Relaxed structures from a DFT study of Bi on P's site at the coherent twin boundary on (111) in InP (F-43m); a rotation twin

They can include metastable forms, forms that only their symmetry keeps from distorting, and reference structures, such as a clean host or a free molecule. Many lattices were held, and may come from another functional. Learned potentials proposed many of the starting structures, and made any amorphous part.

A periodic cell with the fault and a point defect at one site (1 Bi, 120 In and 119 P atoms), relaxed in r2SCAN:
240
Lattice="12.6145 -7.283 0 0 14.566 0 0 0 34.3467" pbc="T T T"
P 10.488 -3.629 2.531
P 4.205 -0.001 2.548
P 2.102 3.642 2.548
P 6.33 3.654 2.531
P 2.102 10.896 2.531
P -0.001 14.565 2.547
P 6.301 -3.638 2.562
P 8.404 0.003 2.562
P 10.517 3.644 2.562
P 0 7.276 2.562
P 4.205 7.277 2.563
P 8.415 7.286 2.563
In 8.404 -4.852 3.417
In 12.589 -4.841 3.365
In 6.302 -1.211 3.423
In 10.506 -1.212 3.416
In 4.231 2.442 3.366
In 8.414 2.431 3.417
In 2.103 6.063 3.423
In 6.313 6.071 3.417
In 10.517 6.072 3.423
In 0.001 9.704 3.416
In 4.204 9.705 3.416
In 2.102 13.322 3.365
P 12.58 -4.835 5.929
P 4.241 2.448 5.929
P 2.103 13.311 5.928
P 8.408 -4.85 5.991
P 6.301 -1.21 6.001
P 10.507 -1.215 5.991
P 8.413 2.433 5.991
P 2.104 6.061 6.001
P 6.314 6.069 5.991
P 10.52 6.073 6
P 0.005 9.706 5.991
P 4.202 9.706 5.991
In 2.104 1.214 6.615
In 10.513 1.214 6.849
In 6.308 8.497 6.849
In 10.512 -6.062 6.856
In 8.405 -2.424 6.861
In 12.608 -2.43 6.856
In 6.31 1.221 6.857
In 4.213 4.853 6.857
In 8.416 4.859 6.861
In 2.103 8.49 6.861
In 0.007 12.134 6.856
In 4.2 12.133 6.856
P 8.397 -2.419 9.443
P 12.578 -2.374 9.441
Bi 2.102 1.211 9.433
P 6.372 1.22 9.442
P 10.512 1.214 9.43
P 12.588 4.796 9.441
P 4.243 4.908 9.442
P 8.425 4.864 9.443
P 2.103 8.481 9.443
P 6.308 8.497 9.43
P 10.448 8.503 9.441
P 4.234 12.079 9.441
In 6.297 -1.206 10.304
In 10.479 -1.188 10.307
In 8.45 2.444 10.307
In 12.609 2.385 10.306
In 2.104 6.056 10.304
In 6.342 6.095 10.307
In 10.525 6.076 10.304
In 4.211 9.668 10.307
In 8.37 9.727 10.307
In 12.431 -4.749 10.385
In 4.388 2.533 10.386
In 2.104 13.138 10.387
P 8.404 -4.847 12.883
P 12.581 -4.834 12.941
P 6.308 -1.213 12.878
P 10.503 -1.211 12.884
P 4.241 2.448 12.942
P 8.418 2.436 12.884
P 2.103 6.069 12.878
P 6.318 6.072 12.884
P 10.513 6.07 12.878
P 0.004 9.702 12.883
P 4.203 9.701 12.884
P 2.104 13.312 12.942
In 4.211 -0.003 13.742
In 8.407 0.009 13.741
In 12.611 -0.007 13.74
In 2.103 3.648 13.742
In 10.522 3.642 13.741
In 4.211 7.276 13.741
In 8.415 7.291 13.741
In 12.61 7.281 13.74
In 6.299 10.924 13.74
In 10.483 -3.623 13.785
In 6.338 3.66 13.785
In 2.103 10.89 13.785
P 6.304 -3.64 16.316
P 10.498 -3.633 16.35
P 0 0 16.317
P 4.206 -0.001 16.318
P 8.407 0.004 16.316
P 2.103 3.643 16.318
P 10.517 3.643 16.316
P 6.322 3.65 16.35
P -0.001 7.279 16.316
P 4.207 7.279 16.316
P 8.414 7.287 16.316
P 2.103 10.908 16.35
In 10.514 -6.069 17.179
In 4.205 -2.427 17.179
In 8.396 -2.419 17.188
In 2.103 1.214 17.172
In 6.307 1.214 17.18
In 10.513 1.214 17.172
In 0.001 4.855 17.179
In 4.205 4.855 17.179
In 8.425 4.864 17.188
In 2.103 8.48 17.188
In 6.308 8.497 17.172
In 0.001 12.14 17.179
P 2.103 1.214 19.747
P 10.512 1.214 19.746
P 6.308 8.497 19.746
P 10.512 -6.069 19.752
P 4.206 -2.427 19.753
P 8.404 -2.424 19.759
P 6.308 1.214 19.753
P 0 4.856 19.753
P 4.205 4.856 19.752
P 8.416 4.859 19.759
P 2.103 8.49 19.759
P 0 12.139 19.752
In 8.409 -4.855 20.605
In 2.103 -1.213 20.605
In 6.304 -1.212 20.614
In 10.512 -1.213 20.605
In 0.001 2.428 20.605
In 4.204 2.427 20.605
In 8.411 2.428 20.605
In 2.103 6.065 20.614
In 6.308 6.07 20.605
In 10.516 6.071 20.614
In 0 9.71 20.605
In 4.205 9.71 20.605
P 8.409 -4.855 23.178
P 2.102 -1.214 23.178
P 6.306 -1.213 23.184
P 10.511 -1.214 23.178
P 0 2.428 23.178
P 4.205 2.428 23.177
P 8.41 2.428 23.178
P 2.102 6.068 23.184
P 6.308 6.069 23.178
P 10.513 6.07 23.184
P 0 9.71 23.178
P 4.205 9.71 23.178
In 10.511 -3.642 24.038
In 0.002 0.001 24.039
In 4.202 0.001 24.039
In 8.41 0.001 24.038
In 12.613 0 24.039
In 2.102 3.639 24.039
In 6.307 3.641 24.038
In 10.512 3.64 24.038
In 4.206 7.283 24.038
In 8.409 7.283 24.038
In 2.102 10.924 24.038
In 6.306 10.923 24.039
P 10.511 -3.642 26.618
P 0.001 0 26.618
P 4.203 0 26.617
P 8.409 0 26.617
P 2.102 3.639 26.617
P 6.307 3.641 26.618
P 10.512 3.64 26.617
P -0.001 7.282 26.618
P 4.205 7.282 26.617
P 8.409 7.283 26.617
P 2.102 10.923 26.618
P 6.306 10.923 26.618
In 8.408 -4.856 27.472
In 2.102 -1.215 27.472
In 6.306 -1.214 27.467
In 10.511 -1.214 27.472
In -0.001 2.427 27.472
In 4.205 2.428 27.472
In 8.41 2.427 27.472
In 2.102 6.067 27.467
In 6.307 6.069 27.472
In 10.512 6.069 27.467
In -0.001 9.709 27.472
In 4.205 9.709 27.472
P 6.304 -1.213 30.038
P 10.51 -1.214 30.045
P -0.001 2.427 30.045
P 4.205 2.427 30.044
P 8.411 2.428 30.045
P 2.102 6.065 30.038
P 6.308 6.07 30.045
P 10.514 6.07 30.038
P -0.001 9.708 30.045
P 4.204 9.708 30.045
P 8.407 9.711 30.045
P 2.102 13.351 30.044
In 8.404 -2.426 30.894
In 2.102 1.213 30.899
In 6.308 1.213 30.896
In 10.512 1.213 30.904
In -0.001 4.856 30.897
In 4.205 4.856 30.896
In 8.414 4.857 30.894
In 12.613 4.853 30.896
In 2.102 8.49 30.894
In 6.307 8.496 30.904
In 10.51 8.496 30.896
In 4.205 12.136 30.896
P 10.51 -6.069 33.469
P 8.398 -2.422 33.466
P 12.612 -2.428 33.469
P 2.102 1.213 33.473
P 6.308 1.214 33.469
P 10.512 1.213 33.479
P 4.206 4.856 33.469
P 8.42 4.861 33.466
P 2.102 8.483 33.466
P 6.307 8.496 33.479
P -0.001 12.135 33.469
P 4.204 12.136 33.469
In 10.501 -3.636 34.309
In 4.207 -0.002 34.323
In 8.407 0.002 34.334
In 2.102 3.644 34.323
In 6.317 3.647 34.309
In 10.514 3.641 34.334
In -0.001 7.279 34.334
In 4.205 7.28 34.334
In 8.411 7.284 34.334
In 12.612 7.281 34.322
In 2.102 10.911 34.309
In 6.304 10.925 34.334

A periodic cell with the fault and a point defect at one site (1 Bi, 120 In and 119 P atoms), relaxed in r2SCAN:
240
Lattice="12.6145 -7.283 0 0 14.566 0 0 0 34.3467" pbc="T T T"
P 4.206 -0.045 2.5
P 2.064 3.665 2.5
P 6.348 3.666 2.5
P 6.307 -3.64 2.559
P 10.515 -3.639 2.559
P 8.415 -0.002 2.563
P 10.511 3.643 2.559
P 0 7.281 2.559
P 4.206 7.29 2.563
P 8.411 7.282 2.559
P 12.61 7.281 2.562
P 2.105 10.926 2.559
In 4.206 2.429 3.166
In 8.411 -4.854 3.408
In 2.097 -1.211 3.42
In 6.314 -1.211 3.42
In 10.517 -1.216 3.428
In 0 2.422 3.419
In 8.412 2.423 3.42
In 2.108 6.074 3.42
In 6.303 6.074 3.42
In 10.508 6.067 3.428
In 0.001 9.711 3.408
In 4.206 9.717 3.428
P 8.41 -4.854 5.982
P 12.55 -4.854 5.998
P 6.339 -1.27 5.998
P 10.524 -1.22 6.004
Bi 4.204 2.431 5.976
P 8.475 2.429 5.998
P 2.069 6.126 5.998
P 6.341 6.126 5.998
P 10.501 6.063 6.004
P 0 9.711 5.982
P 4.205 9.725 6.004
P 2.071 13.296 5.998
In 8.439 -2.455 6.867
In 4.205 -2.418 6.879
In 1.92 1.108 6.938
In 6.49 1.109 6.937
In 10.552 1.203 6.867
In 12.586 4.827 6.867
In 0.009 4.851 6.879
In 8.402 4.851 6.878
In 4.205 5.069 6.939
In 2.092 8.537 6.867
In 6.318 8.537 6.867
In 10.473 8.487 6.867
P 4.204 -2.421 9.46
P 8.417 -2.433 9.45
P 2.069 1.194 9.501
P 6.34 1.193 9.501
P 10.519 1.209 9.45
P 0.006 4.851 9.46
P 4.204 4.894 9.502
P 8.403 4.851 9.46
P 12.607 4.85 9.45
P 2.102 8.505 9.45
P 6.308 8.505 9.45
P 10.504 8.493 9.45
In 8.41 -4.856 10.315
In 12.593 -4.855 10.335
In 6.317 -1.234 10.335
In 10.515 -1.217 10.31
In 4.205 2.427 10.265
In 8.43 2.428 10.335
In 2.09 6.087 10.335
In 6.319 6.087 10.335
In 10.508 6.066 10.31
In -0.001 9.71 10.314
In 4.205 9.714 10.309
In 2.092 13.332 10.335
P 8.41 -4.856 12.888
P 12.606 -4.852 12.903
P 6.308 -1.223 12.903
P 10.511 -1.214 12.885
P 4.205 2.427 12.853
P 8.418 2.43 12.903
P 2.095 6.074 12.903
P 6.314 6.074 12.903
P 10.513 6.069 12.885
P 0 9.71 12.888
P 4.205 9.708 12.885
P 2.101 13.343 12.903
In 4.205 0.006 13.735
In 8.41 -0.002 13.747
In 2.108 3.638 13.735
In 6.302 3.638 13.735
In 4.204 7.284 13.746
In 12.613 7.282 13.747
In 10.505 -3.637 13.752
In 12.606 0.003 13.753
In 10.518 3.646 13.752
In 8.417 7.286 13.752
In 2.103 10.915 13.752
In 6.306 10.915 13.753
P 10.51 -3.641 16.324
P 0 -0.001 16.32
P 4.204 0.002 16.311
P 8.409 -0.001 16.32
P 12.612 0.001 16.324
P 2.104 3.639 16.311
P 6.305 3.64 16.311
P 10.514 3.642 16.324
P 4.204 7.282 16.32
P 8.412 7.284 16.324
P 2.102 10.921 16.324
P 6.307 10.921 16.324
In 10.514 -6.069 17.178
In 4.204 -2.426 17.171
In 8.408 -2.427 17.178
In 2.103 1.214 17.172
In 6.305 1.214 17.172
In 10.509 1.214 17.178
In 0.002 4.853 17.171
In 4.204 4.853 17.171
In 8.407 4.853 17.171
In 2.102 8.494 17.178
In 6.306 8.494 17.178
In 0.001 12.139 17.178
P 10.513 -6.069 19.75
P 4.205 -2.427 19.744
P 2.103 1.213 19.745
P 6.307 1.213 19.745
P 0.001 4.854 19.744
P 4.205 4.854 19.745
P 8.409 4.854 19.744
P 2.102 8.495 19.75
P 0 12.138 19.75
P 8.409 -2.428 19.75
P 10.511 1.214 19.75
P 6.307 8.495 19.75
In 8.409 -4.856 20.603
In 2.103 -1.214 20.602
In 6.306 -1.214 20.602
In 10.513 -1.215 20.602
In 0.001 2.428 20.602
In 4.204 2.427 20.601
In 8.408 2.428 20.602
In 2.102 6.067 20.602
In 6.307 6.067 20.602
In 10.51 6.068 20.602
In 0 9.71 20.603
In 4.204 9.712 20.602
P 8.409 -4.856 23.175
P 2.103 -1.215 23.174
P 6.306 -1.214 23.174
P 10.513 -1.215 23.174
P 0 2.429 23.174
P 4.205 2.427 23.173
P 8.409 2.429 23.174
P 2.101 6.068 23.174
P 6.308 6.068 23.174
P 10.511 6.068 23.174
P 0 9.71 23.175
P 4.205 9.711 23.174
In 6.307 -3.642 24.034
In 10.511 -3.642 24.034
In 0 0 24.029
In 4.204 0 24.034
In 8.409 0 24.029
In 2.103 3.641 24.034
In 6.306 3.641 24.034
In 10.512 3.641 24.034
In 0 7.283 24.034
In 4.205 7.282 24.029
In 8.409 7.283 24.034
In 2.102 10.924 24.034
P 6.307 -3.643 26.613
P 10.511 -3.641 26.613
P 0.003 0.002 26.607
P 4.205 0.001 26.613
P 8.407 0.002 26.607
P 2.103 3.642 26.613
P 6.307 3.642 26.613
P 10.514 3.642 26.613
P -0.001 7.284 26.613
P 4.205 7.28 26.607
P 8.411 7.284 26.613
P 2.102 10.923 26.613
In 8.41 -4.855 27.47
In 2.102 -1.214 27.464
In 6.308 -1.214 27.464
In 10.508 -1.211 27.461
In -0.001 2.428 27.464
In 4.205 2.428 27.469
In 8.411 2.428 27.464
In 2.103 6.07 27.464
In 6.308 6.07 27.464
In 10.517 6.072 27.461
In 0 9.711 27.47
In 4.205 9.706 27.461
P 8.41 -4.854 30.044
P 2.103 -1.215 30.036
P 6.308 -1.214 30.036
P 10.502 -1.207 30.033
P -0.001 2.43 30.036
P 4.205 2.429 30.041
P 8.412 2.429 30.036
P 2.102 6.071 30.036
P 6.309 6.071 30.036
P 10.523 6.076 30.033
P 0 9.711 30.044
P 4.205 9.699 30.033
In 10.514 -6.066 30.899
In 8.408 -2.426 30.899
In 12.605 -2.421 30.875
In 2.101 1.213 30.891
In 6.31 1.214 30.891
In 10.511 1.217 30.899
In 4.206 4.859 30.891
In 8.42 4.862 30.875
In 2.102 8.495 30.899
In 6.309 8.496 30.899
In 0.003 12.139 30.899
In 4.206 12.127 30.875
P 12.592 -2.413 33.444
P 8.434 4.87 33.443
P 4.206 12.113 33.443
P 10.516 -6.065 33.474
P 8.406 -2.425 33.474
P 2.102 1.214 33.464
P 6.309 1.215 33.464
P 10.51 1.218 33.475
P 4.206 4.858 33.464
P 2.102 8.494 33.474
P 6.309 8.494 33.475
P 0.005 12.14 33.474
In 10.51 -3.637 34.33
In 0.003 0.002 34.331
In 4.206 -0.029 34.282
In 8.408 0.002 34.332
In 12.611 0.002 34.33
In 10.516 3.646 34.33
In 2.077 3.658 34.282
In 6.335 3.659 34.282
In 4.206 7.282 34.331
In 8.415 7.285 34.33
In 2.105 10.922 34.33
In 6.307 10.922 34.33

A periodic cell with the fault and a point defect at one site (1 Bi, 120 In and 119 P atoms), relaxed in r2SCAN:
240
Lattice="12.6145 -7.283 0 0 14.566 0 0 0 34.3467" pbc="T T T"
P 10.507 -3.638 2.555
P 0.002 0 2.558
P 4.206 0 2.559
P 8.409 0 2.558
P 12.609 0.003 2.554
P 2.104 3.641 2.559
P 6.307 3.641 2.558
P 10.519 3.645 2.555
P 4.206 7.281 2.558
P 8.417 7.286 2.555
P 2.104 10.917 2.555
P 6.308 10.916 2.554
In 8.411 -4.856 3.418
In 12.609 -4.851 3.403
In 6.307 -1.222 3.403
In 10.511 -1.213 3.417
In 4.206 2.427 3.422
In 8.417 2.432 3.403
In 2.096 6.072 3.403
In 6.315 6.072 3.403
In 10.516 6.07 3.417
In 0.001 9.71 3.419
In 4.206 9.708 3.417
In 2.104 13.344 3.403
P 8.412 -4.856 5.992
P 12.602 -4.848 5.973
P 6.309 -1.231 5.973
P 10.512 -1.214 5.991
P 4.206 2.426 5.996
P 8.425 2.434 5.973
P 2.091 6.077 5.973
P 6.322 6.077 5.973
P 10.515 6.07 5.991
P 0.001 9.71 5.992
P 4.206 9.708 5.991
P 2.104 13.335 5.974
In 2.08 1.199 6.807
In 6.333 1.199 6.807
In 4.207 4.882 6.807
In 10.513 -6.07 6.854
In 8.412 -2.429 6.854
In 10.515 1.213 6.854
In 0 4.856 6.851
In 8.413 4.855 6.851
In 2.104 8.497 6.854
In 6.309 8.498 6.854
In 0 12.137 6.854
In 4.207 12.136 6.851
P 10.515 -6.068 9.436
P 8.409 -2.428 9.436
P 12.611 -2.426 9.434
P 2.065 1.19 9.379
P 6.348 1.19 9.379
P 10.512 1.215 9.436
P 4.206 4.899 9.379
P 8.416 4.858 9.434
P 2.103 8.494 9.435
P 6.309 8.494 9.435
P 0.003 12.138 9.436
P 4.206 12.131 9.435
In 4.206 2.426 10.051
In 8.411 -4.856 10.287
In 2.109 -1.219 10.295
In 6.302 -1.219 10.295
In 10.508 -1.212 10.297
In 0.001 2.434 10.295
In 8.411 2.434 10.295
In 2.097 6.065 10.295
In 6.314 6.065 10.294
In 10.518 6.072 10.297
In 0.001 9.709 10.287
In 4.206 9.703 10.296
P 8.411 -4.855 12.862
P 12.551 -4.853 12.874
P 6.337 -1.272 12.873
P 10.499 -1.207 12.872
Bi 4.207 2.426 12.862
P 8.475 2.43 12.873
P 2.068 6.124 12.873
P 6.341 6.125 12.872
P 10.523 6.076 12.872
P 0 9.71 12.862
P 4.205 9.697 12.872
P 2.071 13.294 12.873
In 10.474 -3.627 13.738
In 0.007 0.004 13.74
In 8.401 0.004 13.74
In 12.582 0.025 13.738
In 10.551 3.656 13.738
In 4.204 7.274 13.74
In 8.441 7.309 13.738
In 2.096 10.882 13.738
In 6.314 10.883 13.739
In 4.203 -0.214 13.815
In 1.92 3.747 13.815
In 6.492 3.748 13.813
P 10.505 -3.634 16.316
P -0.001 0 16.313
P 8.41 -0.001 16.314
P 12.604 0.001 16.316
P 10.519 3.649 16.316
P 4.205 7.284 16.314
P 8.419 7.285 16.316
P 2.105 10.914 16.316
P 6.304 10.915 16.316
P 4.205 -0.042 16.372
P 2.068 3.662 16.372
P 6.343 3.662 16.371
In 10.515 -6.062 17.174
In 8.401 -2.429 17.175
In 12.585 -2.412 17.218
In 2.098 1.211 17.173
In 6.311 1.211 17.172
In 10.509 1.222 17.174
In 4.205 4.86 17.172
In 8.439 4.872 17.218
In 2.096 8.489 17.174
In 6.312 8.49 17.174
In 0.008 12.137 17.174
In 4.204 12.104 17.218
P 10.515 -6.066 19.75
P 8.405 -2.427 19.75
P 2.101 1.213 19.75
P 6.308 1.214 19.749
P 10.509 1.217 19.75
P 4.205 4.856 19.749
P 2.1 8.493 19.749
P 6.309 8.493 19.75
P 0.004 12.139 19.749
P 12.6 -2.419 19.783
P 8.424 4.864 19.783
P 4.205 12.122 19.783
In 8.409 -4.856 20.606
In 2.102 -1.213 20.612
In 6.307 -1.212 20.612
In 10.497 -1.206 20.621
In 0.001 2.427 20.612
In 4.204 2.427 20.604
In 8.408 2.427 20.611
In 2.103 6.068 20.611
In 6.306 6.068 20.612
In 10.527 6.078 20.622
In 0 9.711 20.606
In 4.204 9.693 20.621
P 8.409 -4.855 23.18
P 2.101 -1.214 23.185
P 6.307 -1.214 23.184
P 10.506 -1.211 23.191
P -0.001 2.427 23.185
P 4.204 2.427 23.178
P 8.409 2.427 23.184
P 2.102 6.069 23.184
P 6.307 6.07 23.184
P 10.517 6.072 23.192
P -0.001 9.711 23.179
P 4.204 9.704 23.191
In 6.307 -3.642 24.041
In 10.511 -3.642 24.043
In 4.204 0.001 24.042
In 2.102 3.641 24.041
In 6.306 3.641 24.041
In 10.512 3.641 24.042
In -0.001 7.283 24.041
In 8.409 7.283 24.043
In 2.101 10.924 24.042
In 0.003 0.002 24.052
In 8.405 0.002 24.051
In 4.204 7.278 24.051
P 6.307 -3.642 26.621
P 10.511 -3.641 26.622
P 0.001 0.001 26.629
P 4.205 0.001 26.621
P 8.408 0.001 26.628
P 2.103 3.641 26.621
P 6.306 3.641 26.62
P 10.512 3.641 26.622
P 0 7.283 26.621
P 4.205 7.282 26.628
P 8.409 7.283 26.622
P 2.102 10.924 26.622
In 8.409 -4.855 27.476
In 2.104 -1.214 27.477
In 6.305 -1.215 27.477
In 10.512 -1.214 27.476
In 0 2.43 27.477
In 4.205 2.428 27.476
In 8.409 2.43 27.477
In 2.101 6.068 27.477
In 6.308 6.068 27.477
In 10.512 6.069 27.476
In 0 9.71 27.476
In 4.205 9.711 27.476
P 8.409 -4.855 30.048
P 2.104 -1.214 30.049
P 6.306 -1.214 30.049
P 10.512 -1.214 30.048
P 0.001 2.429 30.049
P 4.205 2.428 30.048
P 8.409 2.429 30.049
P 2.102 6.068 30.049
P 6.308 6.068 30.049
P 10.512 6.069 30.049
P 0 9.711 30.048
P 4.205 9.711 30.048
In 10.513 -6.069 30.902
In 4.205 -2.428 30.906
In 8.409 -2.427 30.902
In 2.103 1.214 30.903
In 6.307 1.214 30.904
In 10.511 1.214 30.902
In 0 4.856 30.906
In 4.205 4.855 30.903
In 8.41 4.856 30.906
In 2.103 8.496 30.901
In 6.307 8.496 30.901
In 0.001 12.139 30.902
P 10.514 -6.068 33.474
P 4.205 -2.428 33.479
P 8.408 -2.427 33.474
P 2.103 1.214 33.476
P 6.307 1.214 33.476
P 10.511 1.215 33.474
P 0 4.855 33.479
P 4.205 4.855 33.476
P 8.41 4.855 33.479
P 2.102 8.494 33.474
P 6.308 8.494 33.474
P 0.003 12.139 33.474
In 10.51 -3.64 34.329
In 0 0 34.331
In 4.205 0.001 34.332
In 8.41 0 34.331
In 12.612 0.002 34.329
In 2.104 3.641 34.332
In 6.307 3.641 34.332
In 10.516 3.643 34.329
In 4.205 7.283 34.331
In 8.413 7.284 34.329
In 2.103 10.921 34.329
In 6.308 10.921 34.329

A periodic cell with the fault and a point defect at one site (1 Bi, 120 In and 119 P atoms), relaxed in r2SCAN:
240
Lattice="12.6145 -7.283 0 0 14.566 0 0 0 34.3467" pbc="T T T"
Bi 12.613 -7.281 2.558
P 6.316 -3.646 2.567
P 10.478 -3.585 2.566
P 4.268 0.001 2.566
P 8.409 0.001 2.554
P 6.296 3.637 2.567
P 10.479 3.586 2.566
P 2.134 3.699 2.566
P -0.001 7.295 2.567
P 4.204 7.284 2.554
P 8.344 7.284 2.566
P 2.133 10.869 2.566
In 8.414 -4.858 3.436
In 6.345 -1.226 3.431
In 10.503 -1.173 3.431
In 4.198 2.425 3.436
In 8.378 2.402 3.432
In 2.11 6.11 3.431
In 6.268 6.057 3.432
In -0.001 9.717 3.436
In 4.234 9.686 3.431
In 2.286 -1.32 3.506
In -0.001 2.643 3.506
In 10.326 5.963 3.505
P 8.408 -4.852 6.009
P 6.313 -1.218 6.009
P 10.516 -1.204 6.009
P 4.208 2.431 6.009
P 8.402 2.428 6.009
P 2.1 6.079 6.009
P 6.303 6.065 6.009
P 0.001 9.71 6.01
P 4.214 9.711 6.009
P 2.137 -1.232 6.063
P 0.001 2.469 6.063
P 10.478 6.051 6.063
In 10.508 -6.065 6.868
In 4.234 -2.442 6.915
In 8.418 -2.422 6.873
In 2.108 1.218 6.868
In 6.307 1.207 6.873
In 10.506 1.22 6.873
In 8.382 4.841 6.915
In 0.001 4.89 6.915
In 4.198 4.861 6.873
In 2.11 8.503 6.873
In 6.309 8.491 6.873
In 0.001 12.135 6.868
P 10.515 -6.067 9.451
P 4.219 -2.432 9.486
P 8.417 -2.426 9.455
P 2.104 1.216 9.451
P 6.307 1.212 9.455
P 10.512 1.22 9.455
P 0.002 4.872 9.486
P 4.202 4.857 9.455
P 8.4 4.85 9.486
P 2.106 8.503 9.455
P 6.312 8.495 9.455
P 0.002 12.141 9.452
In 8.414 -4.855 10.309
In 2.105 -1.212 10.307
In 6.32 -1.212 10.321
In 10.508 -1.203 10.321
In 0.002 2.431 10.307
In 4.205 2.428 10.309
In 8.407 2.42 10.321
In 2.11 6.08 10.321
In 6.299 6.072 10.321
In 10.513 6.071 10.307
In 0.002 9.715 10.31
In 4.212 9.703 10.321
P 8.413 -4.854 12.883
P 2.105 -1.212 12.881
P 6.314 -1.211 12.892
P 10.512 -1.21 12.892
P 0.003 2.429 12.881
P 4.208 2.429 12.882
P 8.412 2.426 12.892
P 2.109 6.073 12.892
P 6.307 6.072 12.892
P 10.516 6.071 12.882
P 0.003 9.713 12.883
P 4.208 9.709 12.892
In 6.311 -3.641 13.74
In 10.516 -3.641 13.738
In 0.003 0.002 13.738
In 4.207 0.001 13.739
In 2.105 3.642 13.738
In 6.309 3.642 13.74
In 10.516 3.644 13.739
In 0.003 7.286 13.74
In 8.414 7.284 13.739
In 2.105 10.927 13.739
In 8.413 0.001 13.753
In 4.208 7.285 13.753
P 6.311 -3.641 16.313
P 10.515 -3.642 16.312
P 0.003 0.001 16.312
P 4.207 0.001 16.312
P 8.413 0.001 16.323
P 2.105 3.641 16.312
P 6.31 3.642 16.313
P 10.515 3.643 16.312
P 0.003 7.284 16.313
P 4.208 7.284 16.323
P 8.413 7.284 16.312
P 2.105 10.926 16.312
In 10.515 -6.069 17.168
In 4.208 -2.427 17.168
In 8.413 -2.429 17.17
In 2.105 1.214 17.168
In 6.308 1.215 17.17
In 10.516 1.216 17.17
In 0.003 4.856 17.167
In 4.207 4.854 17.17
In 8.412 4.856 17.168
In 2.103 8.499 17.17
In 6.312 8.498 17.17
In 0.003 12.139 17.168
P 10.514 -6.07 19.741
P 4.206 -2.428 19.741
P 8.412 -2.43 19.742
P 2.104 1.213 19.741
P 6.308 1.214 19.742
P 10.515 1.214 19.742
P 0.002 4.855 19.74
P 4.206 4.853 19.742
P 8.411 4.855 19.741
P 2.103 8.497 19.742
P 6.31 8.497 19.742
P 0.002 12.138 19.741
In 8.412 -4.856 20.598
In 2.104 -1.214 20.596
In 6.309 -1.214 20.594
In 10.513 -1.214 20.594
In 0.002 2.427 20.596
In 4.205 2.427 20.598
In 8.411 2.426 20.594
In 2.105 6.069 20.594
In 6.308 6.069 20.594
In 10.514 6.069 20.596
In 0.002 9.711 20.598
In 4.206 9.709 20.594
P 8.409 -4.856 23.17
P 2.102 -1.215 23.168
P 6.308 -1.213 23.165
P 10.51 -1.215 23.165
P 0 2.426 23.168
P 4.206 2.427 23.17
P 8.411 2.425 23.166
P 2.105 6.068 23.165
P 6.306 6.07 23.166
P 10.512 6.068 23.168
P 0 9.708 23.17
P 4.204 9.708 23.166
In 6.303 -3.64 24.022
In 10.512 -3.642 24.026
In 0 -0.001 24.028
In 4.206 -0.002 24.026
In 8.41 -0.001 24.03
In 2.102 3.641 24.026
In 6.311 3.642 24.023
In 10.511 3.64 24.026
In 0 7.277 24.022
In 4.205 7.282 24.03
In 8.409 7.281 24.026
In 2.103 10.923 24.026
P 10.509 -3.642 26.605
P 4.205 -0.001 26.605
P 8.408 -0.001 26.61
P 2.103 3.641 26.605
P 6.316 3.646 26.601
P 10.511 3.638 26.605
P -0.001 7.27 26.6
P 4.204 7.282 26.61
P 8.407 7.282 26.605
P 2.101 10.921 26.605
P 6.296 10.929 26.6
P -0.001 14.565 26.608
In 4.214 2.432 27.443
In -0.001 9.697 27.443
In 8.398 9.715 27.443
In 6.305 -1.213 27.465
In 10.51 -1.217 27.465
In -0.001 2.429 27.458
In 8.411 2.426 27.466
In 2.103 6.066 27.465
In 6.307 6.07 27.466
In 10.509 6.067 27.458
In 4.201 9.709 27.466
In 2.103 13.35 27.458
P 12.612 -4.857 30.03
P 6.302 -1.212 30.04
P 10.508 -1.219 30.04
P 4.225 2.439 30.011
P 8.412 2.427 30.04
P 12.612 2.4 30.011
P 2.102 6.064 30.04
P 6.308 6.071 30.04
P 10.509 6.068 30.03
P 4.198 9.71 30.04
P 8.385 9.722 30.011
P 2.1 13.351 30.03
In 8.404 -2.427 30.896
In 12.612 -2.432 30.895
In 2.126 1.228 30.851
In 6.308 1.215 30.897
In 10.511 1.208 30.897
In 12.612 4.824 30.851
In 4.207 4.855 30.897
In 8.41 4.855 30.896
In 2.099 8.491 30.896
In 6.302 8.498 30.897
In 10.484 8.511 30.85
In 4.2 12.139 30.896
P 2.138 1.235 33.416
P 12.612 4.811 33.416
P 10.472 8.518 33.415
P 8.407 -2.43 33.472
P 12.612 -2.424 33.473
P 6.304 1.214 33.472
P 10.511 1.213 33.472
P 4.203 4.853 33.472
P 8.404 4.853 33.473
P 2.099 8.497 33.472
P 6.306 8.497 33.472
P 4.206 12.136 33.473
In 12.612 7.282 34.093
In 10.515 -3.638 34.333
In 4.204 -0.006 34.333
In 8.408 -0.001 34.326
In 12.613 0.003 34.337
In 2.096 3.645 34.333
In 6.302 3.639 34.338
In 10.504 3.643 34.334
In 4.203 7.282 34.326
In 8.406 7.277 34.334
In 2.106 10.926 34.333
In 6.309 10.922 34.337
